Computed properties of Cs3RhH6 (Fm-3m)

This crystal was built from Cs3RhF6 (R-3; itself a constructed crystal) by replacing F by H.

Method
We optimised the atoms and lattice with plane-wave HSE06 in VASP, keeping the symmetry. We then ran G0W0@HSE06 (VASP) on the result. For comparison we relaxed it with r2SCAN (VASP).

Computing times, on virtual CPUs of a shared Intel Xeon server
Method | k-points | One run
HSE06 (VASP) | 3×3×3 | not given
r2SCAN (VASP) | 5×5×5 | not given
TPSS (Quantum ESPRESSO) | 5×5×5 | 6.4 min on 4 CPUs
DD-RSH-CAM (VASP) | 3×3×3 | not given
G0W0@HSE06 (VASP) | 3×3×3 | not given
evGW@r2SCAN (VASP) | 3×3×3 | not given
G0W0+BSE (VASP) | 4×4×4 | not given
PBEsol+DMFT (w2dynamics) | 6×6×6 | not given
One run is the wall time to compute the 10-atom cell from scratch, at fixed geometry with those k-points, plus any analysis of its bands, orbitals and charges, which differs between methods. One run of DD-RSH-CAM (VASP) leaves out the run for its permittivity. Semilocal runs correct the energies, forces and stresses of HSE06 (VASP) for a coarse k-mesh, and a single run's time leaves them out. The time of a method with +BSE in its name includes its semilocal bands and screening, but not the run whose gap it borrows. DMFT's k-points and times are for primitive cells, which can have fewer atoms, and one run covers its bands and all the iterations of its loop.

The G0W0@HSE06 gap is rough, as its basis and k-mesh aren't fully converged. The HSE06 k-mesh is coarse, which can put its gap about 0.05 eV off.

Structure
{"space_group": "Fm-3m (No. 225)", "abc_angstrom": [9.128, 9.128, 9.128], "angles": [90, 90, 90], "sites": [["H", "24e", 0, 0, 0.3171], ["Rh", "4b", 0, 0, 0.5], ["Cs", "4a", 0, 0, 0], ["Cs", "8c", 0.25, 0.25, 0.25]]}

Stability
At 0 K, the machine-learned potential PET-MAD-S 1.6 finds no imaginary vibration in a supercell of 80 atoms.

Properties
Property | Method and value
Band gap (eV) | HSE06 gives 4.30, G0W0@HSE06 gives 4.84, r2SCAN gives 3.10
Formation energy (eV/atom) | HSE06 gives −0.376, r2SCAN gives −0.392
Volume per atom (Å³) | HSE06 gives 19.02, r2SCAN gives 18.94
Harmonic-mean electron mass (m_e) | HSE06 gives 0.491, r2SCAN gives 0.498

In HSE06 the gap is direct; the valence edge is mainly Rh d; the conduction edge is mainly Rh d and Cs d. evGW@r2SCAN tends to overestimate gaps. The self-consistent evGW@r2SCAN in the program VASP gives a band gap of 5.14 eV. GAM in the program VASP disagrees on the formation energy, giving −0.162 eV/atom. Dynamical mean-field theory (PBEsol+DMFT in w2dynamics; U = 4.5 eV and J = 0.67 eV on Rh d) describes the paramagnet at 600 K. Such results depend on U and J, and a gap is typically 0.6 eV off. The paramagnet is an insulator, whose states are 55% Rh d just below the gap and 17% just above. It has a gap of about 3.1 eV and no large unscreened d moment. Excitons were added by the Bethe-Salpeter equation (G0W0+BSE, in VASP), on r2SCAN bands moved rigidly to the gap of G0W0@HSE06. In tests, such excitons' binding energies lay 10 to 90% above those of published calculations. The ions are held still. In a polar crystal their screening weakens the real binding, at times severalfold if it is well under 1 eV. The equation's k-mesh and limited bands can put its refractive index 5% off, or 10% near the absorption edge. Too narrow a borrowed gap puts the excitons too low by as much, and an index too high. In G0W0+BSE, the lowest direct exciton's binding energy is 1.67 eV and the mean refractive index at 589 nm is 1.98. The binding energy counts from the smallest direct gap, and that exciton is dark or weak.